Relaxed structures from a DFT study of Al on Ru's site at the coherent twin boundary on (10-12) in Ru (P63/mmc)

They can include metastable forms and reference structures, such as a clean host or a free molecule. Learned potentials proposed many of the starting structures, and made any amorphous part.

A guest at one site (AlRu263), relaxed in r2SCAN:
264
Lattice="8.1128 -6.3332 0 8.1128 6.3332 0 0 0 34.8499" pbc="T T T"
Ru 8.113 5.919 0.438
Ru 2.703 -0.398 0.462
Ru 5.409 -0.398 0.462
Ru 8.113 -0.402 0.461
Ru 10.817 -0.398 0.462
Ru 13.523 -0.398 0.462
Ru 5.391 -4.155 0.987
Ru 10.834 -4.155 0.987
Al 8.113 -4.145 0.98
Ru 5.393 2.189 0.978
Ru 8.113 2.183 0.979
Ru 10.833 2.189 0.978
Ru 4.057 -2.137 2.02
Ru 6.756 -2.119 2.041
Ru 9.469 -2.119 2.041
Ru 12.169 -2.137 2.02
Ru 6.761 4.19 2.017
Ru 9.464 4.19 2.017
Ru 1.369 0.447 2.566
Ru 14.857 0.447 2.566
Ru 4.054 0.455 2.559
Ru 6.764 0.465 2.56
Ru 9.461 0.465 2.56
Ru 12.172 0.455 2.559
Ru 5.412 -3.859 3.616
Ru 10.813 -3.859 3.616
Ru 8.113 -3.84 3.638
Ru 5.407 2.478 3.618
Ru 8.113 2.468 3.611
Ru 10.818 2.478 3.618
Ru 2.694 -1.261 4.104
Ru 5.404 -1.268 4.121
Ru 8.113 -1.279 4.098
Ru 10.822 -1.268 4.121
Ru 13.531 -1.261 4.104
Ru 8.113 5.066 4.108
Ru 1.352 0.722 5.194
Ru 4.055 0.722 5.194
Ru 6.759 0.721 5.19
Ru 9.466 0.721 5.19
Ru 12.171 0.722 5.194
Ru 14.873 0.722 5.194
Ru 4.058 -3.032 5.718
Ru 6.758 -3.027 5.731
Ru 9.467 -3.027 5.731
Ru 12.167 -3.032 5.718
Ru 6.762 3.302 5.724
Ru 9.464 3.302 5.724
Ru 2.704 -1.038 6.69
Ru 5.409 -1.038 6.686
Ru 8.113 -1.03 6.691
Ru 10.816 -1.038 6.686
Ru 13.521 -1.038 6.69
Ru 8.113 5.298 6.689
Ru 8.113 -4.635 7.334
Ru 2.704 1.695 7.335
Ru 5.409 1.705 7.335
Ru 8.113 1.684 7.32
Ru 10.817 1.705 7.335
Ru 13.521 1.695 7.335
Ru 4.057 -2.746 8.643
Ru 6.76 -2.744 8.648
Ru 9.466 -2.744 8.648
Ru 12.169 -2.746 8.643
Ru 1.349 -0.156 8.639
Ru 4.061 -0.157 8.638
Ru 6.753 -0.155 8.641
Ru 9.473 -0.155 8.641
Ru 12.165 -0.157 8.638
Ru 14.877 -0.156 8.639
Ru 6.761 3.589 8.647
Ru 9.465 3.589 8.647
Ru 5.408 1.696 9.949
Ru 10.818 1.696 9.949
Ru 8.113 -4.638 9.952
Ru 2.704 1.692 9.953
Ru 8.113 1.688 9.955
Ru 13.522 1.692 9.953
Ru 2.705 -1.034 10.588
Ru 5.408 -1.033 10.592
Ru 8.113 -1.029 10.588
Ru 10.818 -1.033 10.592
Ru 13.521 -1.034 10.588
Ru 8.113 5.3 10.591
Ru 4.057 -3.031 11.56
Ru 6.761 -3.03 11.56
Ru 9.465 -3.03 11.56
Ru 12.169 -3.031 11.56
Ru 6.761 3.302 11.559
Ru 9.465 3.302 11.559
Ru 1.352 0.721 12.092
Ru 4.056 0.72 12.092
Ru 6.76 0.721 12.092
Ru 9.465 0.721 12.092
Ru 12.169 0.72 12.092
Ru 14.873 0.721 12.092
Ru 2.704 -1.27 13.169
Ru 5.409 -1.27 13.169
Ru 8.113 -1.27 13.17
Ru 10.817 -1.27 13.169
Ru 13.521 -1.27 13.169
Ru 8.113 5.063 13.169
Ru 5.409 -3.86 13.665
Ru 8.113 -3.859 13.663
Ru 10.817 -3.86 13.665
Ru 5.408 2.475 13.664
Ru 8.113 2.474 13.664
Ru 10.817 2.475 13.664
Ru 1.352 0.456 14.721
Ru 4.056 0.455 14.722
Ru 6.761 0.456 14.722
Ru 9.465 0.456 14.722
Ru 12.169 0.455 14.722
Ru 14.874 0.456 14.721
Ru 4.056 -2.138 15.262
Ru 6.761 -2.138 15.263
Ru 9.465 -2.138 15.263
Ru 12.169 -2.138 15.262
Ru 6.761 4.196 15.262
Ru 9.465 4.196 15.262
Ru 5.408 -4.146 16.299
Ru 8.113 -4.146 16.3
Ru 10.817 -4.146 16.299
Ru 5.409 2.187 16.299
Ru 8.113 2.187 16.299
Ru 10.817 2.187 16.299
Ru 2.704 -0.397 16.819
Ru 5.409 -0.397 16.818
Ru 8.113 -0.397 16.819
Ru 10.817 -0.397 16.818
Ru 13.522 -0.397 16.819
Ru 8.113 5.937 16.818
Ru 4.056 -2.417 17.885
Ru 6.761 -2.417 17.885
Ru 9.465 -2.417 17.885
Ru 12.169 -2.417 17.885
Ru 6.761 3.916 17.885
Ru 9.465 3.916 17.885
Ru 6.761 -5.001 18.404
Ru 9.465 -5.001 18.404
Ru 4.056 1.332 18.404
Ru 6.761 1.332 18.404
Ru 9.465 1.332 18.404
Ru 12.169 1.332 18.404
Ru 2.704 -0.676 19.441
Ru 5.409 -0.677 19.441
Ru 8.113 -0.676 19.441
Ru 10.817 -0.677 19.441
Ru 13.521 -0.676 19.441
Ru 8.113 5.656 19.442
Ru 5.408 -3.27 19.982
Ru 8.113 -3.27 19.982
Ru 10.817 -3.27 19.982
Ru 5.409 3.063 19.982
Ru 8.113 3.064 19.982
Ru 10.817 3.063 19.982
Ru 1.352 1.045 21.04
Ru 4.057 1.045 21.04
Ru 6.76 1.045 21.039
Ru 9.465 1.045 21.039
Ru 12.169 1.045 21.04
Ru 14.874 1.045 21.04
Ru 4.056 -1.544 21.534
Ru 6.76 -1.544 21.534
Ru 9.465 -1.544 21.534
Ru 12.169 -1.544 21.534
Ru 6.761 4.789 21.534
Ru 9.465 4.789 21.534
Ru 5.409 -3.534 22.613
Ru 8.113 -3.534 22.613
Ru 10.817 -3.534 22.613
Ru 5.408 2.799 22.612
Ru 8.113 2.799 22.613
Ru 10.817 2.799 22.612
Ru 8.113 -6.116 23.144
Ru 2.705 0.218 23.143
Ru 5.409 0.218 23.144
Ru 8.113 0.217 23.142
Ru 10.817 0.218 23.144
Ru 13.521 0.218 23.143
Ru 4.057 -1.78 24.113
Ru 6.76 -1.78 24.112
Ru 9.466 -1.78 24.112
Ru 12.169 -1.78 24.113
Ru 6.76 4.553 24.112
Ru 9.466 4.553 24.112
Ru 6.76 -4.511 24.755
Ru 9.465 -4.511 24.755
Ru 4.056 1.822 24.755
Ru 6.761 1.822 24.753
Ru 9.464 1.822 24.753
Ru 12.169 1.822 24.755
Ru 5.409 -2.659 26.062
Ru 8.113 -2.657 26.062
Ru 10.817 -2.659 26.062
Ru 2.704 -0.068 26.068
Ru 5.409 -0.07 26.061
Ru 8.113 -0.063 26.072
Ru 10.816 -0.07 26.061
Ru 13.522 -0.068 26.068
Ru 5.41 3.675 26.063
Ru 8.113 3.675 26.062
Ru 10.816 3.675 26.063
Ru 8.113 6.265 26.061
Ru 6.761 -4.511 27.373
Ru 9.464 -4.511 27.373
Ru 4.058 1.823 27.373
Ru 6.761 1.821 27.368
Ru 9.465 1.821 27.368
Ru 12.168 1.823 27.373
Ru 4.056 -1.783 28.012
Ru 6.76 -1.785 28.015
Ru 9.466 -1.785 28.015
Ru 12.17 -1.783 28.012
Ru 6.762 4.548 28.014
Ru 9.464 4.548 28.014
Ru 8.113 -6.113 28.99
Ru 2.705 0.214 28.979
Ru 5.409 0.214 28.985
Ru 8.113 0.215 28.977
Ru 10.817 0.214 28.985
Ru 13.52 0.214 28.979
Ru 5.409 -3.535 29.514
Ru 8.113 -3.536 29.516
Ru 10.817 -3.535 29.514
Ru 5.411 2.794 29.513
Ru 8.113 2.806 29.524
Ru 10.815 2.794 29.513
Ru 4.058 -1.548 30.59
Ru 6.761 -1.547 30.592
Ru 9.464 -1.547 30.592
Ru 12.168 -1.548 30.59
Ru 6.76 4.787 30.594
Ru 9.465 4.787 30.594
Ru 1.353 1.04 31.079
Ru 4.058 1.043 31.089
Ru 6.759 1.04 31.084
Ru 9.467 1.04 31.084
Ru 12.167 1.043 31.089
Ru 14.872 1.04 31.079
Ru 5.407 -3.275 32.143
Ru 8.113 -3.274 32.149
Ru 10.818 -3.275 32.143
Ru 8.113 3.059 32.144
Ru 5.409 3.067 32.153
Ru 10.816 3.067 32.153
Ru 2.71 -0.686 32.679
Ru 5.415 -0.688 32.694
Ru 8.113 -0.68 32.688
Ru 10.811 -0.688 32.694
Ru 13.516 -0.686 32.679
Ru 8.113 5.666 32.696
Ru 6.758 -5.022 33.703
Ru 9.467 -5.022 33.703
Ru 4.058 1.327 33.72
Ru 6.761 1.329 33.726
Ru 9.465 1.329 33.726
Ru 12.168 1.327 33.72
Ru 4.059 -2.419 34.246
Ru 6.761 -2.405 34.231
Ru 9.465 -2.405 34.231
Ru 12.167 -2.419 34.246
Ru 6.761 3.909 34.239
Ru 9.464 3.909 34.239

A guest at one site (AlRu263), relaxed in r2SCAN:
264
Lattice="8.1128 -6.3332 0 8.1128 6.3332 0 0 0 34.8499" pbc="T T T"
Ru 2.721 -0.397 0.462
Ru 5.389 -0.391 0.454
Al 8.113 -0.397 0.46
Ru 10.837 -0.391 0.454
Ru 13.505 -0.397 0.462
Ru 8.113 5.938 0.461
Ru 5.408 -4.145 0.979
Ru 8.113 -4.144 0.98
Ru 10.817 -4.145 0.979
Ru 5.411 2.187 0.979
Ru 8.113 2.209 0.999
Ru 10.815 2.187 0.979
Ru 6.761 -2.153 2.03
Ru 9.465 -2.153 2.03
Ru 4.059 -2.137 2.016
Ru 12.167 -2.137 2.016
Ru 6.759 4.204 2.024
Ru 9.467 4.204 2.024
Ru 1.352 0.459 2.557
Ru 4.054 0.46 2.563
Ru 6.759 0.479 2.582
Ru 9.467 0.479 2.582
Ru 12.171 0.46 2.563
Ru 14.874 0.459 2.557
Ru 8.113 -3.855 3.616
Ru 5.416 -3.847 3.609
Ru 10.809 -3.847 3.609
Ru 5.403 2.483 3.621
Ru 8.113 2.463 3.604
Ru 10.823 2.483 3.621
Ru 2.703 -1.271 4.105
Ru 5.409 -1.264 4.111
Ru 8.113 -1.266 4.105
Ru 10.817 -1.264 4.111
Ru 13.522 -1.271 4.105
Ru 8.113 5.068 4.111
Ru 1.355 0.722 5.195
Ru 4.056 0.722 5.19
Ru 6.758 0.725 5.2
Ru 9.467 0.725 5.2
Ru 12.17 0.722 5.19
Ru 14.871 0.722 5.195
Ru 4.058 -3.028 5.723
Ru 6.762 -3.028 5.725
Ru 9.464 -3.028 5.725
Ru 12.168 -3.028 5.723
Ru 6.758 3.304 5.719
Ru 9.467 3.304 5.719
Ru 2.703 -1.028 6.691
Ru 5.407 -1.034 6.69
Ru 8.113 -1.027 6.686
Ru 10.819 -1.034 6.69
Ru 13.523 -1.028 6.691
Ru 8.113 5.293 6.685
Ru 8.113 -4.631 7.334
Ru 2.704 1.696 7.33
Ru 5.406 1.701 7.334
Ru 8.113 1.691 7.322
Ru 10.82 1.701 7.334
Ru 13.522 1.696 7.33
Ru 4.058 -2.746 8.648
Ru 6.759 -2.745 8.64
Ru 9.467 -2.745 8.64
Ru 12.168 -2.746 8.648
Ru 1.35 -0.155 8.642
Ru 4.057 -0.157 8.641
Ru 6.759 -0.156 8.641
Ru 9.467 -0.156 8.641
Ru 12.168 -0.157 8.641
Ru 14.875 -0.155 8.642
Ru 6.76 3.591 8.648
Ru 9.466 3.591 8.648
Ru 8.113 -4.636 9.946
Ru 5.408 1.696 9.949
Ru 8.113 1.694 9.947
Ru 10.817 1.696 9.949
Ru 2.704 1.693 9.952
Ru 13.522 1.693 9.952
Ru 2.704 -1.035 10.59
Ru 5.409 -1.035 10.591
Ru 8.113 -1.036 10.59
Ru 10.817 -1.035 10.591
Ru 13.522 -1.035 10.59
Ru 8.113 5.297 10.591
Ru 4.056 -3.033 11.56
Ru 6.76 -3.033 11.561
Ru 9.465 -3.033 11.561
Ru 12.169 -3.033 11.56
Ru 6.761 3.3 11.559
Ru 9.464 3.3 11.559
Ru 1.352 0.719 12.092
Ru 4.057 0.719 12.092
Ru 6.761 0.718 12.091
Ru 9.464 0.718 12.091
Ru 12.169 0.719 12.092
Ru 14.874 0.719 12.092
Ru 2.704 -1.271 13.17
Ru 5.409 -1.271 13.17
Ru 8.113 -1.271 13.17
Ru 10.817 -1.271 13.17
Ru 13.521 -1.271 13.17
Ru 8.113 5.062 13.169
Ru 5.408 -3.861 13.664
Ru 8.113 -3.86 13.664
Ru 10.817 -3.861 13.664
Ru 5.408 2.473 13.664
Ru 8.113 2.473 13.665
Ru 10.817 2.473 13.664
Ru 1.352 0.454 14.722
Ru 4.056 0.454 14.722
Ru 6.761 0.454 14.722
Ru 9.465 0.454 14.722
Ru 12.169 0.454 14.722
Ru 14.873 0.454 14.722
Ru 4.056 -2.139 15.262
Ru 6.761 -2.139 15.263
Ru 9.465 -2.139 15.263
Ru 12.169 -2.139 15.262
Ru 6.761 4.194 15.262
Ru 9.465 4.194 15.262
Ru 5.409 -4.148 16.299
Ru 8.113 -4.148 16.3
Ru 10.817 -4.148 16.299
Ru 5.409 2.185 16.3
Ru 8.113 2.186 16.299
Ru 10.817 2.185 16.3
Ru 2.704 -0.399 16.819
Ru 5.409 -0.399 16.818
Ru 8.113 -0.399 16.819
Ru 10.817 -0.399 16.818
Ru 13.521 -0.399 16.819
Ru 8.113 5.934 16.819
Ru 4.057 -2.419 17.885
Ru 6.761 -2.419 17.885
Ru 9.465 -2.419 17.885
Ru 12.169 -2.419 17.885
Ru 6.761 3.914 17.885
Ru 9.465 3.914 17.885
Ru 6.761 -5.003 18.405
Ru 9.465 -5.003 18.405
Ru 4.056 1.33 18.404
Ru 6.761 1.33 18.404
Ru 9.465 1.33 18.404
Ru 12.169 1.33 18.404
Ru 2.704 -0.678 19.441
Ru 5.409 -0.678 19.442
Ru 8.113 -0.678 19.441
Ru 10.817 -0.678 19.442
Ru 13.521 -0.678 19.441
Ru 8.113 5.655 19.442
Ru 5.408 -3.271 19.982
Ru 8.113 -3.272 19.983
Ru 10.817 -3.271 19.982
Ru 5.409 3.062 19.982
Ru 8.113 3.062 19.982
Ru 10.817 3.062 19.982
Ru 1.352 1.043 21.04
Ru 4.057 1.043 21.04
Ru 6.761 1.043 21.04
Ru 9.465 1.043 21.04
Ru 12.169 1.043 21.04
Ru 14.874 1.043 21.04
Ru 4.056 -1.546 21.534
Ru 6.761 -1.546 21.534
Ru 9.465 -1.546 21.534
Ru 12.169 -1.546 21.534
Ru 6.76 4.787 21.534
Ru 9.465 4.787 21.534
Ru 5.409 -3.536 22.613
Ru 8.113 -3.535 22.612
Ru 10.817 -3.536 22.613
Ru 5.408 2.797 22.612
Ru 8.113 2.798 22.612
Ru 10.817 2.797 22.612
Ru 8.113 -6.118 23.146
Ru 2.705 0.215 23.144
Ru 5.409 0.216 23.144
Ru 8.113 0.216 23.144
Ru 10.817 0.216 23.144
Ru 13.521 0.215 23.144
Ru 4.057 -1.783 24.113
Ru 6.761 -1.782 24.113
Ru 9.465 -1.782 24.113
Ru 12.169 -1.783 24.113
Ru 6.761 4.55 24.112
Ru 9.465 4.55 24.112
Ru 6.759 -4.511 24.754
Ru 9.466 -4.511 24.754
Ru 4.056 1.822 24.753
Ru 6.76 1.822 24.754
Ru 9.465 1.822 24.754
Ru 12.169 1.822 24.753
Ru 5.409 -2.658 26.064
Ru 8.113 -2.66 26.063
Ru 10.816 -2.658 26.064
Ru 2.704 -0.069 26.067
Ru 5.409 -0.069 26.062
Ru 8.113 -0.07 26.063
Ru 10.817 -0.069 26.062
Ru 13.522 -0.069 26.067
Ru 5.409 3.675 26.063
Ru 8.113 3.675 26.063
Ru 10.817 3.675 26.063
Ru 8.113 6.262 26.053
Ru 6.761 -4.517 27.369
Ru 9.465 -4.517 27.369
Ru 4.056 1.823 27.374
Ru 6.76 1.821 27.373
Ru 9.465 1.821 27.373
Ru 12.17 1.823 27.374
Ru 4.056 -1.785 28.016
Ru 6.762 -1.781 28.012
Ru 9.464 -1.781 28.012
Ru 12.17 -1.785 28.016
Ru 6.761 4.551 28.012
Ru 9.465 4.551 28.012
Ru 8.113 -6.111 28.995
Ru 2.702 0.213 28.979
Ru 5.408 0.217 28.981
Ru 8.113 0.217 28.983
Ru 10.818 0.217 28.981
Ru 13.524 0.213 28.979
Ru 5.409 -3.533 29.52
Ru 8.113 -3.536 29.512
Ru 10.817 -3.533 29.52
Ru 5.408 2.798 29.515
Ru 8.113 2.798 29.515
Ru 10.818 2.798 29.515
Ru 6.757 -1.551 30.588
Ru 9.469 -1.551 30.588
Ru 4.058 -1.546 30.597
Ru 12.168 -1.546 30.597
Ru 6.761 4.787 30.59
Ru 9.465 4.787 30.59
Ru 1.353 1.044 31.088
Ru 4.056 1.04 31.085
Ru 6.761 1.042 31.085
Ru 9.464 1.042 31.085
Ru 12.17 1.04 31.085
Ru 14.873 1.044 31.088
Ru 5.404 -3.272 32.137
Ru 10.822 -3.272 32.137
Ru 8.113 3.06 32.15
Ru 8.113 -3.26 32.157
Ru 5.418 3.054 32.151
Ru 10.808 3.054 32.151
Ru 2.705 -0.681 32.683
Ru 5.41 -0.678 32.688
Ru 8.113 -0.695 32.665
Ru 10.815 -0.678 32.688
Ru 13.521 -0.681 32.683
Ru 8.113 5.659 32.689
Ru 6.765 -5.011 33.724
Ru 9.46 -5.011 33.724
Ru 4.057 1.331 33.725
Ru 6.744 1.339 33.717
Ru 9.482 1.339 33.717
Ru 12.169 1.331 33.725
Ru 4.057 -2.419 34.241
Ru 6.758 -2.435 34.222
Ru 9.467 -2.435 34.222
Ru 12.169 -2.419 34.241
Ru 6.762 3.92 34.246
Ru 9.464 3.92 34.246
